Relaxed structures: Fd-3m Ge(100) on Fd-3m Si(100)

1 cell of Ge(100) on 1 of Si(100), with [011] along [011]; the film is strained by −4.0% and −4.0% in the plane and +3.6% along its normal. The learned potential PET-MAD placed the film on the substrate, for up to three pairs of terminations. DFT then relaxed up to 6 Å on each side of the interface, with the rest of the substrate held and the rest of the film rigid, and the same atoms of each slab alone.

The interface (Ge16H4Si17), relaxed in r2SCAN+rVV10:
37
Lattice="3.8403 0 0 0 3.8403 0 0 0 60.48" pbc="T T F"
H 1.923 1.659 6.582
H 1.915 3.691 7.732
Si 1.92 2.223 7.956
Si 3.839 1.895 9.247
Si 0 3.818 10.604
Si 1.92 0.002 11.96
Si 1.92 1.92 13.314
Si 0 1.92 14.672
Si 0 0 16.03
Si 1.92 0 17.388
Si 1.92 1.92 18.745
Si 0 1.92 20.103
Si 0 0 21.461
Si 1.92 0 22.819
Si 1.92 1.92 24.176
Si 3.84 1.917 25.537
Si 3.837 3.837 26.898
Si 1.917 3.835 28.261
Si 1.915 1.915 29.621
Ge 3.835 1.913 31.026
Ge 3.834 3.833 32.489
Ge 1.913 3.831 33.946
Ge 1.912 1.911 35.406
Ge 3.832 1.911 36.867
Ge 3.832 3.831 38.333
Ge 1.912 3.831 39.798
Ge 1.912 1.911 41.264
Ge 3.832 1.911 42.729
Ge 3.832 3.831 44.195
Ge 1.912 3.831 45.66
Ge 1.912 1.911 47.126
Ge 3.832 1.916 48.59
Ge 3.831 3.837 50.053
Ge 1.911 3.839 51.509
Ge 1.929 1.921 52.939
H 0.77 1.916 53.912
H 3.114 1.913 53.879

The strained slab of Fd-3m Ge(100) alone (Ge16H2), relaxed in r2SCAN+rVV10:
18
Lattice="3.8403 0 0 0 3.8403 0 0 0 38.4" pbc="T T F"
Ge 2.995 1.907 7.96
Ge 0 3.827 9.23
Ge 1.902 3.826 10.743
Ge 1.905 1.906 12.215
Ge 3.826 1.906 13.681
Ge 3.826 3.826 15.146
Ge 1.905 3.826 16.612
Ge 1.905 1.906 18.077
Ge 3.826 1.906 19.543
Ge 3.826 3.826 21.008
Ge 1.905 3.826 22.474
Ge 1.905 1.906 23.939
Ge 3.825 1.911 25.403
Ge 3.825 3.832 26.866
Ge 1.905 3.834 28.323
Ge 1.923 1.916 29.753
H 0.764 1.911 30.725
H 3.108 1.908 30.692
